Relaxed surfaces of InTe (R3m)

Miller indices refer to the conventional cell with roughly a = 4.3 Å, c = 26.4 Å. A slab's termination, or an adsorbate's site, needn't be the most stable one. Unless it was free, the lattice is the bulk crystal's, which may come from another functional.

A (0001) slab (4 In and 4 Te atoms), relaxed in r2SCAN+rVV10 with the first 4 atoms held:
8
Lattice="4.3115 0 0 -2.1558 3.7339 0 0 0 28.7645" pbc="T T F"
In 2.156 1.245 11.33
Te 0 0 12.708
Te 0 2.489 16.056
In 0 0 17.438
Te 0 0 7.172
In 2.156 1.245 8.551
In 0 0 20.217
Te 0 2.489 21.596

A (11-20) slab (14 In and 14 Te atoms), relaxed in r2SCAN+rVV10:
28
Lattice="7.4678 0 0 2.4893 8.8862 0 0 0 27.2746" pbc="T T F"
Te 2.545 4.21 6.996
Te 5.082 7.498 7.004
In 7.855 2.778 7.748
In 2.879 8.855 7.76
In 3.669 0.025 9.2
In 3.649 2.826 9.194
Te 6.107 4.273 9.341
Te 8.586 7.411 9.373
Te 4.903 7.58 11.442
In 7.359 0.014 11.499
In 7.357 2.811 11.491
Te 2.413 4.127 11.455
In 3.642 0.015 13.637
In 3.639 2.787 13.637
Te 6.12 4.2 13.637
Te 8.619 7.497 13.637
In 7.359 0.014 15.775
In 7.357 2.811 15.784
Te 2.413 4.127 15.82
Te 4.903 7.58 15.832
Te 6.107 4.273 17.933
Te 8.586 7.411 17.901
In 3.669 0.025 18.075
In 3.649 2.826 18.081
In 7.855 2.778 19.527
In 2.879 8.855 19.515
Te 2.545 4.21 20.279
Te 5.082 7.498 20.271

A (1 0 -1 10) slab (14 In and 14 Te atoms), relaxed in r2SCAN+rVV10 with the first 14 atoms held:
28
Lattice="4.3115 0 0 0 15.293 0 0 0 29.6955" pbc="T T F"
Te 0 3.537 11.509
Te 0 9.534 11.677
In 2.156 1.723 11.907
In 0 12.363 11.999
Te 2.156 6.576 13.679
Te 2.156 12.573 13.847
In 0 4.762 14.077
In 2.156 0.108 14.169
Te 0 9.614 15.849
Te 0 0.319 16.017
In 2.156 7.801 16.247
In 0 3.147 16.339
Te 2.156 12.653 18.018
Te 2.156 3.357 18.186
Te 0 12.793 7.088
In 0 8.187 7.265
In 2.156 11.076 7.825
Te 2.156 6.677 8.743
Te 2.156 0.513 9.306
In 0 14.006 9.733
In 2.156 9.19 9.915
In 0 10.869 18.341
In 2.156 6.217 18.551
Te 0 6.493 20.404
In 0 9.345 20.621
In 2.156 12.865 20.93
Te 0 14.347 21.736
Te 2.156 10.244 22.213

A (01-18) slab (12 In and 12 Te atoms), relaxed in r2SCAN+rVV10 with the first 10 atoms held:
24
Lattice="4.3115 0 0 0 13.3457 0 0 0 28.6278" pbc="T T F"
Te 0 12.41 11.513
In 0 9.636 12.142
Te 0 3.151 12.353
In 2.156 4.999 12.555
Te 2.156 9.624 13.999
In 2.156 6.85 14.629
Te 2.156 0.365 14.84
In 0 2.214 15.042
Te 0 6.839 16.485
In 0 4.064 17.115
In 0 13.267 6.983
Te 0 8.664 7.309
In 2.156 10.446 7.856
Te 2.156 1.581 8.292
In 2.156 12.55 9.723
Te 2.156 5.913 9.834
In 0 7.747 10.072
In 2.156 12.786 17.521
Te 0 10.965 17.686
Te 2.156 4.09 18.977
In 2.156 1.298 19.554
In 0 11.296 20.578
Te 0 0.75 21.302
Te 2.156 9.972 21.62
